Relaxed point defects in Zn6GeLi5Ba5K6TlF36 (Cm)

Each is one defect in a periodic cell, named by the atoms that it adds and removes. Nearby atoms may have rearranged, and its site needn't be the most stable one. Unless it was free, the lattice is the bulk crystal's, which may come from another functional.

One Zn vacancy (Ba10F72Ge2K12Li10Tl2Zn11), relaxed in r2SCAN:
119
Lattice="-4.9536 8.6552 0.019 3.3627 0 -9.4732 -14.8607 -8.6552 0.0571" pbc="T T T"
Zn -11.454 -3.023 -9.361
Zn -6.575 -0.082 -9.358
Zn -11.438 2.881 -9.374
Zn -1.558 2.859 -9.421
Zn -1.635 8.604 -9.45
F -10.618 -7.326 -8.333
F -8.163 -5.848 -8.322
F -5.65 -4.342 -8.29
F -13.144 -2.936 -8.322
F -3.201 -2.827 -8.32
F -15.6 -1.463 -8.295
F -10.69 -1.546 -8.326
F -0.757 -1.454 -8.316
F -8.236 -0.025 -8.269
F 1.713 -0.037 -8.268
F -10.705 1.383 -8.343
F -3.216 2.823 -8.27
Ba -8.151 2.87 -8.277
F -5.645 4.326 -8.316
F -0.781 4.315 -8.263
Ba -3.237 5.712 -8.283
Ba -13.128 -5.828 -8.22
F -10.697 -4.471 -8.207
Ba -8.16 -2.963 -8.214
F -5.718 1.399 -8.166
F -0.729 1.445 -8.245
Ba -3.257 -0.029 -8.077
F -5.828 -1.493 -8.038
Ba -13.095 -0.057 -7.729
Li -9.821 -5.837 -7.067
Li -14.772 -2.937 -7.074
Li -4.945 -2.935 -7.061
Li 0.104 -0.041 -7.058
Li -4.916 2.863 -7.091
Li -9.751 -0.024 -7.046
F -8.923 1.553 -6.07
F -8.897 -1.595 -6.02
K -16.341 -0.065 -5.979
F -11.298 -0.063 -5.99
K -6.617 -0.014 -5.962
F -6.517 3.056 -6.016
F -4 7.113 -5.968
F -11.536 -5.943 -5.866
F -13.957 -4.425 -5.94
F -9.036 -4.398 -5.93
F -6.527 -3.12 -5.915
F -14.03 -1.655 -5.914
F -1.625 -0.026 -5.919
F 0.942 1.386 -5.939
F -14.049 1.493 -5.916
K -1.568 2.842 -5.894
F -4.009 4.265 -5.932
F -8.964 4.381 -5.923
K -6.531 5.776 -5.911
F -1.599 5.77 -5.877
K -11.436 -2.811 -5.779
F -4.083 -1.428 -5.814
F -4.088 1.408 -5.821
K -11.464 2.691 -5.788
Zn -8.185 -2.972 -4.765
Zn -8.167 2.912 -4.815
Zn -3.251 5.722 -4.783
Zn -13.176 -5.851 -4.75
Zn -3.234 -0.006 -4.671
F -7.029 1.655 -3.824
Ba -9.58 -5.846 -3.691
Ba -14.516 -2.954 -3.675
F -7.08 -1.665 -3.701
Tl -10.352 -0.064 -3.674
F -7.309 -4.387 -3.556
Ba -4.806 -3.057 -3.605
Tl -0.171 -0.034 -3.629
Ba -4.82 3.003 -3.575
F -7.299 4.374 -3.58
F -2.369 4.412 -3.551
F -14.75 -5.739 -3.521
F -12.272 -4.587 -3.54
F -9.745 -3.126 -3.516
F -2.506 -1.451 -3.497
F -2.519 1.492 -3.527
F -9.716 2.954 -3.529
F -4.8 5.72 -3.539
F -12.294 -1.755 -3.381
F -4.92 -0.011 -3.419
F -12.312 1.512 -3.368
F -12.189 -7.441 -3.335
F -17.14 -1.363 -3.34
F -14.98 -0.082 -3.275
Ge -6.714 -0.052 -2.423
Li -1.545 2.881 -2.366
Li -11.358 -2.978 -2.312
Ge -16.454 -0.081 -2.268
Li -11.431 2.798 -2.327
Li -6.555 5.772 -2.345
F -5.69 -1.457 -1.275
F -10.734 -4.514 -1.16
K -8.278 -2.998 -1.16
F -15.734 -1.377 -1.237
F -17.912 -0.093 -1.221
K -12.944 -0.08 -1.215
F -15.731 1.187 -1.212
F -5.746 4.267 -1.154
K -13.23 -5.725 -1.107
F -15.683 -4.336 -1.111
F -13.265 -3.004 -1.112
K -3.21 -0.016 -1.147
F -5.685 1.399 -1.118
F -0.771 1.431 -1.103
F -13.23 2.826 -1.119
K -8.276 2.856 -1.15
F -3.271 2.88 -1.136
F -10.695 4.336 -1.145
K -3.331 5.625 -1.12
F -8.217 5.742 -1.146
F -5.732 7.142 -1.079
F -10.65 1.463 -0.975
F -10.705 -1.641 -0.94
F -8.162 -0.277 -0.667
Zn -9.871 5.747 0.024
